Relaxed point defects in Tl2ZnGeTe4 (I-42m)

Each is one defect in a periodic cell, named by the atoms that it adds and removes. Nearby atoms may have rearranged, and its site needn't be the most stable one. Unless it was free, the lattice is the bulk crystal's, which may come from another functional.

Zn in place of one Ge atom (Ge5Te24Tl12Zn7, charge -1, atomic moments summing to 0.6 μB), relaxed in r2SCAN+rVV10:
48
Lattice="4.2232 4.2232 10.2381 -4.2232 -4.2232 10.2381 8.4465 -8.4465 0" pbc="T T T"
Te 5.685 -5.648 1.737
Te 2.768 -2.8 1.73
Zn 0.011 -0.009 3.338
Ge 4.215 -4.231 3.397
Te 5.617 -2.757 5.029
Te 6.988 -7.036 5.139
Te 2.831 -5.685 5.065
Te 1.462 -1.419 5.157
Ge 8.437 -8.453 6.806
Tl -0.064 -4.324 6.801
Zn 4.243 -4.215 6.797
Tl 8.486 -4.112 6.802
Tl 4.16 -8.478 6.865
Tl 4.291 0.008 6.864
Te 1.403 -6.997 8.436
Te 9.829 -6.992 8.458
Te 2.765 -2.791 8.547
Te -1.379 -1.456 8.491
Te 7.052 -1.442 8.473
Te 5.695 -5.652 8.55
Tl 4.246 -8.589 10.22
Zn 0.022 -8.432 10.219
Ge 4.221 -4.228 10.194
Zn 12.628 -4.233 10.243
Tl 4.194 0.148 10.22
Tl -0.032 -4.238 10.267
Tl 8.516 -4.216 10.27
Zn 0.015 0.004 10.26
Te 5.598 -2.739 11.833
Te 5.66 -11.195 11.91
Te 2.856 -5.717 11.851
Te 2.784 2.72 11.936
Te 6.992 -7.03 12.024
Te 1.461 -1.422 12.034
Tl 8.519 -4.276 13.637
Tl -0.09 -4.171 13.635
Zn 4.234 -4.226 13.594
Tl 4.296 -8.579 13.672
Ge -0.005 -0.005 13.703
Tl 4.158 0.134 13.674
Te 5.67 -5.64 15.339
Te 2.776 -2.81 15.336
Te 9.818 -7.016 15.4
Te -1.377 -1.434 15.418
Ge 4.216 -4.229 17.02
Zn 0.013 0.001 17.224
Te 6.918 -6.986 18.834
Te 1.531 -1.447 18.854

Tl in place of one Te atom (Ge6Te23Tl13Zn6, charge +1), relaxed in r2SCAN+rVV10:
48
Lattice="4.2232 4.2232 10.2381 -4.2232 -4.2232 10.2381 8.4465 -8.4465 0" pbc="T T T"
Te 5.747 -5.643 1.712
Te 2.815 -2.789 1.684
Tl 9.286 -7.165 3.003
Ge 4.249 -4.228 3.351
Zn -1.041 -1.051 3.994
Te 2.848 -5.687 5.008
Te 5.62 -2.776 5.038
Te 1.409 -1.37 5.088
Te 6.868 -7.081 5.212
Tl -0.029 -4.263 6.738
Tl 4.15 -8.542 6.84
Ge 8.442 -8.432 6.839
Zn 4.218 -4.258 6.795
Tl 8.548 -4.177 6.793
Tl 4.31 0.042 6.857
Te 1.434 -6.982 8.399
Te 9.858 -6.951 8.405
Te 7.1 -1.458 8.424
Te 2.75 -2.781 8.507
Te -1.371 -1.475 8.502
Te 5.704 -5.641 8.563
Zn 0.063 -8.44 10.175
Tl 4.257 -8.396 10.169
Tl 0.037 -4.237 10.178
Ge 4.245 -4.17 10.157
Tl 8.55 -4.191 10.227
Zn 0.06 0.023 10.19
Tl 4.256 0.098 10.163
Ge -3.881 -3.951 10.285
Te 2.885 2.822 11.692
Te 2.828 -5.639 11.813
Te 5.64 -2.709 11.806
Te 7.024 -7.015 11.945
Te 1.524 -1.403 11.941
Tl 8.324 -4.174 13.542
Tl 0.176 -4.224 13.604
Zn 4.254 -4.155 13.571
Tl 4.295 -0.073 13.579
Ge 0.058 0.019 13.572
Tl 4.153 -8.11 13.658
Te 9.828 -6.991 15.319
Te 5.699 -5.621 15.296
Te 2.778 -2.788 15.33
Te -1.273 -1.405 15.306
Ge 4.24 -4.217 16.994
Zn 0.022 -0.067 17.237
Te 6.997 -7.005 18.794
Te 1.576 -1.484 18.801

Tl in place of one Te atom (Ge6Te23Tl13Zn6, charge +3), relaxed in r2SCAN+rVV10:
48
Lattice="4.2232 4.2232 10.2381 -4.2232 -4.2232 10.2381 8.4465 -8.4465 0" pbc="T T T"
Te 5.758 -5.63 1.749
Te 2.803 -2.758 1.745
Tl 9.485 -7.363 2.853
Ge 4.249 -4.215 3.383
Zn -1.019 -1.107 3.993
Te 7.01 -7.072 4.991
Te 1.428 -1.404 5.027
Te 2.859 -5.67 5.056
Te 5.619 -2.741 5.052
Tl 4.252 -8.365 6.811
Ge 8.46 -8.42 6.771
Tl 0.068 -4.164 6.752
Zn 4.221 -4.194 6.814
Tl 8.366 -4.207 6.757
Tl 4.233 -0.005 6.835
Te 9.863 -6.947 8.341
Te -1.393 -1.431 8.427
Te 1.425 -6.936 8.452
Te 7.116 -1.448 8.481
Te 5.707 -5.617 8.575
Te 2.752 -2.759 8.571
Zn 8.473 -8.38 10.136
Ge 4.171 4.045 10.137
Zn 0.073 -8.402 10.229
Tl 4.216 -8.284 10.178
Ge 4.254 -4.161 10.201
Tl 8.482 -4.165 10.222
Tl 0.072 -4.128 10.218
Tl 4.36 -0.039 10.161
Te 2.744 2.587 11.714
Te 7.006 -6.971 11.905
Te 2.851 -5.62 11.874
Te 5.664 -2.723 11.862
Te 1.508 -1.353 11.905
Ge 8.46 -8.403 13.536
Tl 4.248 -8.134 13.634
Tl 0.28 -4.196 13.62
Zn 4.285 -4.159 13.647
Tl 8.298 -4.16 13.559
Tl 4.293 -0.186 13.628
Te 9.789 -6.974 15.296
Te -1.33 -1.375 15.281
Te 5.722 -5.623 15.412
Te 2.768 -2.762 15.435
Ge 4.252 -4.202 17.062
Zn 0.029 -0.011 17.154
Te 1.551 -1.445 18.781
Te 7.083 -6.981 18.874

Tl in place of one Te atom (Ge6Te23Tl13Zn6, charge -1), loosely relaxed in r2SCAN+rVV10:
48
Lattice="4.2232 4.2232 10.2381 -4.2232 -4.2232 10.2381 8.4465 -8.4465 0" pbc="T T T"
Te 2.788 -2.803 1.614
Te 5.661 -5.661 1.668
Ge 4.184 -4.242 3.327
Zn -0.334 -0.422 3.749
Te 2.789 -5.697 5.001
Te 5.606 -2.83 5.02
Te 1.662 -1.501 5.008
Te 6.95 -6.983 5.107
Tl 4.238 -8.565 6.838
Zn 4.182 -4.284 6.779
Tl 8.565 -4.312 6.844
Tl -0.192 -4.226 6.79
Ge -0.047 -0.201 6.887
Tl 4.166 0.05 6.873
Te 1.387 -7.022 8.343
Te 7.026 -1.496 8.414
Te 9.885 -6.961 8.482
Te 2.719 -2.809 8.502
Te 5.643 -5.687 8.551
Te 6.797 -10.018 8.931
Zn 8.459 -8.381 10.179
Tl 4.06 -8.333 10.18
Tl 0.067 -4.276 10.182
Ge 4.2 -4.201 10.172
Tl 4.141 0.11 10.203
Tl 8.507 -4.319 10.274
Ge 4.417 -12.436 10.354
Te 5.608 -2.735 11.805
Te 2.865 2.82 11.835
Te 2.798 -5.648 11.859
Tl 6.204 -10.55 11.954
Te 6.986 -7.011 12.034
Te 1.448 -1.391 11.999
Tl 0.059 -4.333 13.638
Zn 4.253 -4.163 13.584
Tl 8.508 -4.125 13.632
Tl 4.302 0.1 13.636
Tl 4.042 -8.415 13.729
Ge 8.49 -8.398 13.689
Te 9.888 -6.926 15.328
Te 5.648 -5.678 15.29
Te 2.741 -2.8 15.334
Te -1.333 -1.429 15.351
Ge 4.181 -4.285 16.972
Zn 0.037 0.035 17.146
Te 6.934 -7.027 18.824
Te 1.464 -1.449 18.847
Zn 4.221 -4.256 20.374

Tl in place of one Te atom (Ge6Te23Tl13Zn6, charge +2, atomic moments summing to 0.6 μB), relaxed in r2SCAN+rVV10:
48
Lattice="4.2232 4.2232 10.2381 -4.2232 -4.2232 10.2381 8.4465 -8.4465 0" pbc="T T T"
Te 5.751 -5.639 1.735
Te 2.809 -2.78 1.722
Tl 9.432 -7.28 2.928
Ge 4.249 -4.226 3.375
Zn -1.034 -1.087 3.975
Te 2.848 -5.682 5.033
Te 5.622 -2.76 5.048
Te 1.418 -1.397 5.044
Te 6.965 -7.067 5.068
Tl 0.008 -4.21 6.743
Tl 4.216 -8.429 6.825
Ge 8.458 -8.426 6.79
Zn 4.213 -4.224 6.802
Tl 8.435 -4.19 6.782
Tl 4.266 0.016 6.847
Te 1.429 -6.96 8.424
Te 9.864 -6.953 8.365
Te -1.384 -1.444 8.448
Te 2.751 -2.769 8.54
Te 7.106 -1.449 8.454
Te 5.708 -5.626 8.563
Zn 0.07 -8.42 10.207
Zn 8.49 -8.4 10.158
Tl 4.215 -8.337 10.181
Tl 0.062 -4.178 10.197
Ge 4.251 -4.167 10.179
Tl 8.525 -4.175 10.222
Tl 4.312 0.028 10.163
Ge -4.079 -4.165 10.26
Te 2.794 2.687 11.691
Te 5.656 -2.722 11.835
Te 7.012 -6.995 11.922
Te 2.848 -5.629 11.852
Te 1.502 -1.389 11.921
Tl 8.309 -4.176 13.549
Tl 4.22 -8.126 13.649
Tl 0.241 -4.211 13.616
Zn 4.276 -4.154 13.62
Tl 4.278 -0.148 13.599
Ge 0.033 0.03 13.555
Te 9.809 -6.98 15.306
Te -1.312 -1.38 15.299
Te 5.712 -5.626 15.362
Te 2.77 -2.773 15.378
Ge 4.243 -4.207 17.028
Zn 0.019 -0.026 17.198
Te 7.044 -6.98 18.839
Te 1.55 -1.451 18.796

Ge in place of one Te atom (Ge7Te23Tl12Zn6, charge -2), loosely relaxed in r2SCAN+rVV10:
48
Lattice="4.2232 4.2232 10.2381 -4.2232 -4.2232 10.2381 8.4465 -8.4465 0" pbc="T T T"
Te 5.638 -5.654 1.738
Te 2.719 -2.798 1.735
Zn 0.238 0.21 3.27
Ge 4.186 -4.229 3.397
Te 5.604 -2.749 5.011
Te 2.818 -5.686 5.084
Te 6.967 -7.069 5.167
Te 1.469 -1.437 5.152
Tl 8.424 -4.166 6.669
Zn 4.241 -4.2 6.809
Ge -0.054 -0.089 6.844
Tl 4.231 -0.074 6.806
Tl -0.087 -4.296 6.851
Tl 4.158 -8.387 7.004
Te 9.82 -7.015 8.476
Te 1.344 -6.945 8.48
Te 5.709 -5.64 8.532
Te 7.048 -1.469 8.461
Te 2.747 -2.819 8.565
Te -1.421 -1.522 8.684
Ge 4.209 -4.269 10.216
Tl 8.494 -4.277 10.237
Zn 8.415 0.011 10.224
Tl 4.147 0.079 10.193
Ge 4.341 -12.479 10.346
Tl 4.33 -8.677 10.287
Tl -0.134 -4.215 10.326
Zn 0.042 0.01 10.281
Ge 5.763 -11.046 11.769
Te 2.862 -5.743 11.894
Te 5.595 -2.776 11.856
Te 2.878 2.841 11.878
Te 7.017 -7.005 12.027
Te 1.505 -1.418 12.037
Tl 4.315 -8.823 13.588
Zn 4.22 -4.256 13.621
Tl -0.189 -4.189 13.566
Tl 8.492 -4.227 13.677
Ge 0.017 0 13.674
Tl 4.203 0.094 13.691
Te 9.827 -6.965 15.344
Te -1.369 -1.478 15.331
Te 5.68 -5.643 15.388
Te 2.753 -2.82 15.357
Ge 4.217 -4.217 17.04
Zn 8.431 -8.433 17.109
Te 6.914 -7.045 18.804
Te 1.422 -1.43 18.834

Ge in place of one Te atom (Ge7Te23Tl12Zn6, charge -1, atomic moments summing to 0.5 μB), loosely relaxed in r2SCAN+rVV10:
48
Lattice="4.2232 4.2232 10.2381 -4.2232 -4.2232 10.2381 8.4465 -8.4465 0" pbc="T T T"
Te 5.649 -5.669 1.729
Te 2.757 -2.8 1.731
Zn 8.626 -8.227 3.282
Ge 4.2 -4.243 3.394
Te 5.62 -2.795 5.037
Te 2.806 -5.695 5.061
Te 1.468 -1.404 5.131
Te 6.971 -7.036 5.164
Tl -0.104 -4.288 6.822
Zn 4.211 -4.234 6.808
Tl 8.434 -4.199 6.78
Ge -0.034 -0.051 6.833
Tl 4.159 -8.452 6.895
Tl 4.21 -0.064 6.864
Te 1.372 -7.003 8.437
Te 9.825 -7.005 8.49
Te 7.036 -1.475 8.474
Te 5.67 -5.668 8.563
Te 2.73 -2.825 8.567
Te -1.414 -1.492 8.625
Ge 4.198 -4.255 10.222
Tl 4.164 0.08 10.217
Ge 4.323 -12.522 10.312
Tl 4.326 -8.541 10.272
Tl 8.478 -4.278 10.262
Tl -0.04 -4.175 10.298
Zn 0.027 0.009 10.274
Ge 5.739 -11.077 11.767
Te 2.831 -5.737 11.889
Te 5.586 -2.774 11.862
Te 2.871 2.824 11.873
Te 7.001 -7.015 12.033
Te 1.493 -1.414 12.034
Tl 4.28 -8.723 13.64
Tl -0.072 -4.195 13.631
Zn 4.223 -4.246 13.625
Tl 8.491 -4.225 13.646
Ge 0.008 -0.006 13.682
Tl 4.223 0.115 13.683
Te 9.83 -6.973 15.34
Te -1.376 -1.482 15.338
Te 5.66 -5.677 15.375
Te 2.738 -2.825 15.363
Ge 4.196 -4.251 17.028
Zn 8.434 -8.438 17.111
Te 6.942 -7.021 18.819
Te 1.448 -1.432 18.836
Zn 4.208 -4.222 20.452

Ge in place of one Zn atom (Ge7Te24Tl12Zn5, charge +2), relaxed in r2SCAN+rVV10:
48
Lattice="4.2232 4.2232 10.2381 -4.2232 -4.2232 10.2381 8.4465 -8.4465 0" pbc="T T T"
Zn 4.232 -4.218 0.017
Te 5.696 -5.652 1.78
Te 2.742 -2.803 1.777
Ge 4.214 -4.232 3.421
Ge 0.001 -0.002 3.422
Te 7.008 -7.048 5.115
Te 2.847 -5.702 5.097
Te 5.596 -2.752 5.069
Te 1.434 -1.409 5.119
Tl -0.016 -4.269 6.815
Zn 4.235 -4.223 6.84
Tl 8.451 -4.177 6.814
Tl 4.185 -8.532 6.855
Ge -0.006 -0.009 6.888
Tl 4.266 0.064 6.856
Te 1.393 -6.992 8.476
Te 9.849 -6.957 8.45
Te -1.4 -1.49 8.484
Te 7.053 -1.46 8.504
Te 5.706 -5.67 8.586
Te 2.743 -2.787 8.58
Tl 4.163 -8.372 10.208
Zn 8.457 -8.43 10.223
Ge 4.217 -4.233 10.211
Tl 4.266 -0.074 10.209
Tl 0.058 -4.269 10.265
Tl 8.394 -4.2 10.264
Te 2.831 -5.679 11.888
Te 5.62 -2.77 11.854
Te 5.576 -11.229 11.953
Te 6.973 -7.028 11.963
Te 1.464 -1.423 11.962
Te 2.858 2.765 11.985
Tl 0.111 -4.211 13.623
Zn 4.239 -4.214 13.646
Tl 8.316 -4.234 13.625
Ge -0.01 -0.01 13.612
Tl 4.203 -8.31 13.688
Tl 4.24 -0.163 13.687
Te 9.836 -6.998 15.259
Te -1.393 -1.456 15.285
Te 5.686 -5.651 15.42
Te 2.755 -2.808 15.414
Ge 4.215 -4.232 17.068
Zn 0.015 0 17.058
Te 6.974 -7.034 18.813
Te 1.473 -1.427 18.821
Ge -0.013 -0.015 20.434

Ge in place of one Tl atom (Ge7Te24Tl11Zn6, charge +1), relaxed in r2SCAN+rVV10:
48
Lattice="4.2232 4.2232 10.2381 -4.2232 -4.2232 10.2381 8.4465 -8.4465 0" pbc="T T T"
Te 5.709 -5.605 1.751
Te 2.729 -2.823 1.763
Zn 8.453 -8.427 3.408
Ge 4.177 -4.271 3.414
Te 6.955 -7.017 5.143
Te 2.751 -5.725 5.071
Te 5.575 -2.838 5.094
Te 1.392 -1.464 5.201
Ge 8.398 -8.426 6.826
Tl -0.17 -4.278 6.767
Zn 4.074 -4.23 6.787
Tl 8.513 -4.175 6.775
Tl 4.208 -0.082 6.845
Tl 4.085 -8.525 7.03
Te 1.344 -6.992 8.427
Te 9.854 -6.968 8.434
Te 7.049 -1.48 8.498
Te 6.968 -9.797 8.559
Te 5.729 -5.641 8.606
Te 2.72 -2.815 8.589
Ge 4.231 -12.658 10.219
Zn 0.01 -8.424 10.229
Tl -0.017 -4.297 10.248
Ge 4.249 -4.152 10.222
Zn 0.145 -0.002 10.224
Tl 4.244 0.048 10.201
Ge 4.968 -7.748 10.321
Tl 8.578 -4.076 10.29
Te 3.03 -5.899 11.747
Te 5.643 -11.207 11.861
Te 7.079 -6.965 11.95
Te 5.616 -2.755 11.908
Te 2.834 2.784 11.883
Te 1.453 -1.518 11.979
Tl 4.182 -8.65 13.643
Tl -0.138 -4.316 13.638
Zn 4.265 -4.313 13.62
Ge -0.026 -0.143 13.647
Tl 8.476 -4.121 13.734
Tl 4.168 -0.001 13.653
Te 9.762 -7.018 15.235
Te 2.723 -2.901 15.317
Te -1.439 -1.53 15.32
Te 5.691 -5.693 15.419
Ge 4.186 -4.258 17.028
Zn 8.401 -8.456 17.051
Te 7.007 -6.996 18.819
Te 1.449 -1.442 18.799

Zn in place of one Ge atom (Ge15Te64Tl32Zn17, charge -2), relaxed in r2SCAN+rVV10:
128
Lattice="-16.8929 0 0 0 -16.8929 0 -8.4465 -8.4465 13.6508" pbc="T T T"
Ge -8.453 -16.884 0.012
Tl -16.867 -12.753 0.013
Zn -12.681 -12.672 0.021
Tl -8.421 -12.652 0.017
Tl -12.74 -8.474 0.009
Tl -4.237 -8.476 0.012
Ge -8.45 -8.444 0.009
Ge -0.008 -8.444 0.012
Tl -8.413 -4.161 0.019
Zn -4.231 -4.222 0.023
Tl -16.867 -4.055 0.015
Tl -12.833 -0.03 0.01
Tl -4.135 -0.027 0.016
Zn -0.008 -0.01 0.015
Te -7.015 -15.461 1.674
Te -15.412 -15.411 1.671
Te -2.79 -14.103 1.729
Te -9.888 -9.868 1.669
Te -1.432 -9.876 1.677
Te -15.469 -7.003 1.664
Te -7.022 -7.015 1.672
Te -11.254 -5.643 1.743
Te -1.491 -1.483 1.681
Te -9.896 -1.414 1.667
Te -11.232 -14.082 1.766
Te -14.095 -11.219 1.791
Te -5.652 -11.239 1.781
Te -2.812 -5.664 1.767
Te -14.114 -2.78 1.757
Te -5.671 -2.799 1.794
Zn -16.896 -16.888 3.292
Tl -4.092 -16.961 3.395
Zn -8.457 -16.891 3.42
Tl -12.769 -16.759 3.391
Tl -16.827 -12.808 3.385
Ge -12.668 -12.658 3.438
Tl -8.462 -12.717 3.447
Ge -4.209 -12.685 3.412
Zn -16.895 -8.434 3.417
Tl -12.667 -8.389 3.447
Zn -8.455 -8.45 3.433
Tl -4.169 -8.431 3.449
Ge -12.686 -4.205 3.407
Tl -8.507 -4.239 3.443
Ge -4.238 -4.232 3.442
Tl -17.023 -4.127 3.383
Te -19.713 -19.704 5.134
Te -11.251 -19.666 5.06
Te -15.477 -18.307 5.136
Te -14.093 -14.069 5.133
Te -5.653 -14.106 5.066
Te -19.672 -11.235 5.057
Te -11.235 -11.223 5.091
Te -5.681 -5.662 5.093
Te -14.124 -5.635 5.059
Te -7.029 -18.321 5.17
Te -18.324 -15.461 5.164
Te -9.881 -15.454 5.197
Te -15.462 -9.863 5.166
Te -7.025 -9.875 5.184
Te -18.329 -7.008 5.197
Te -9.881 -7.018 5.211
Tl -16.84 -21.089 6.802
Zn -12.697 -21.087 6.803
Ge -16.896 -16.883 6.805
Tl -12.695 -16.937 6.798
Ge -8.45 -16.885 6.84
Tl -4.272 -16.882 6.799
Zn -4.213 -12.663 6.802
Tl -16.906 -12.619 6.805
Ge -16.895 -8.441 6.838
Tl -8.387 -21.063 6.888
Zn -4.244 -21.126 6.858
Zn -12.672 -12.659 6.864
Tl -8.449 -12.648 6.88
Tl -12.726 -8.509 6.879
Ge -8.453 -8.451 6.862
Tl -21.136 -8.442 6.868
Te -18.33 -18.31 8.47
Te -9.893 -18.31 8.49
Te -15.464 -15.455 8.47
Te -7.017 -15.46 8.498
Te -5.634 -11.252 8.55
Te -18.331 -9.871 8.492
Te -9.884 -9.87 8.522
Te -15.471 -7.006 8.494
Te -7.028 -7.019 8.515
Te -11.274 -5.62 8.514
Te -14.118 -19.661 8.601
Te -5.671 -19.683 8.62
Te -19.677 -14.105 8.561
Te -11.229 -14.087 8.595
Te -14.104 -11.22 8.621
Te -19.709 -5.667 8.595
Tl -16.958 -21.168 10.224
Ge -12.682 -21.103 10.233
Tl -21.1 -16.877 10.236
Zn -16.894 -16.885 10.228
Tl -12.617 -16.832 10.244
Ge -21.107 -12.672 10.23
Tl -16.912 -12.676 10.231
Tl -8.584 -21.26 10.277
Ge -21.143 -21.134 10.259
Zn -8.457 -16.894 10.257
Ge -12.657 -12.648 10.257
Tl -8.38 -12.575 10.283
Tl -21.217 -8.517 10.289
Zn -16.903 -8.449 10.258
Tl -12.518 -8.311 10.291
Zn -8.453 -8.448 10.367
Te -22.569 -22.552 11.93
Te -14.125 -22.525 11.892
Te -19.697 -19.688 11.9
Te -11.25 -19.668 11.892
Te -22.544 -14.101 11.886
Te -14.104 -14.085 11.902
Te -19.676 -11.238 11.887
Te -11.241 -11.226 11.929
Te -18.339 -23.909 12.013
Te -9.928 -23.856 12.006
Te -23.93 -18.33 11.992
Te -15.473 -18.315 11.982
Te -18.325 -15.461 12.01
Te -9.874 -15.446 12.017
Te -23.865 -9.926 11.983
Te -15.459 -9.861 11.995
Zn -12.672 -21.112 13.648
Zn -21.123 -12.656 13.642
